Relaxed structures from a DFT study of gaseous OsMe3; name: trimethylosmium

They can include metastable forms and fragments. An ion may have rearranged or come apart. Learned potentials proposed many of the starting structures.

The neutral form of OsMe3 (3 C, 9 H and 1 Os atoms, doublet), relaxed in ωB97X-D3(BJ):
13
pbc="F F F"
Os 0.075 0.59 0.227
C 0.182 -0.686 1.78
H 0.063 -1.74 1.472
H 1.161 -0.575 2.289
H -0.607 -0.442 2.521
C 1.555 0.249 -1.094
H 2.538 0.368 -0.594
H 1.506 0.996 -1.912
H 1.505 -0.762 -1.537
C -1.729 0.499 -0.662
H -2.522 0.744 0.074
H -1.785 1.254 -1.473
H -1.943 -0.497 -1.092

The cation of OsMe3 (3 C, 9 H and 1 Os atoms, charge +1, triplet), relaxed in ωB97X-D3(BJ):
13
pbc="F F F"
Os 0.089 0.618 0.242
C 0.188 -0.7 1.72
H 0.311 -1.717 1.309
H 1.078 -0.407 2.314
H -0.72 -0.649 2.347
C 1.517 0.202 -1.07
H 2.46 0.535 -0.59
H 1.354 0.755 -2.012
H 1.543 -0.884 -1.266
C -1.705 0.532 -0.638
H -2.438 0.829 0.139
H -1.697 1.323 -1.415
H -1.98 -0.437 -1.078

The anion of OsMe3 (3 C, 9 H and 1 Os atoms, charge -1, singlet), relaxed in ωB97X-D3(BJ):
13
pbc="F F F"
Os 0.053 0.582 0.241
C 0.16 -0.738 1.775
H 0.083 -1.811 1.501
H 1.123 -0.598 2.324
H -0.649 -0.519 2.514
C 1.582 0.319 -1.061
H 2.555 0.468 -0.533
H 1.54 1.107 -1.852
H 1.625 -0.666 -1.572
C -1.738 0.456 -0.698
H -2.559 0.678 0.027
H -1.805 1.243 -1.488
H -1.969 -0.52 -1.177
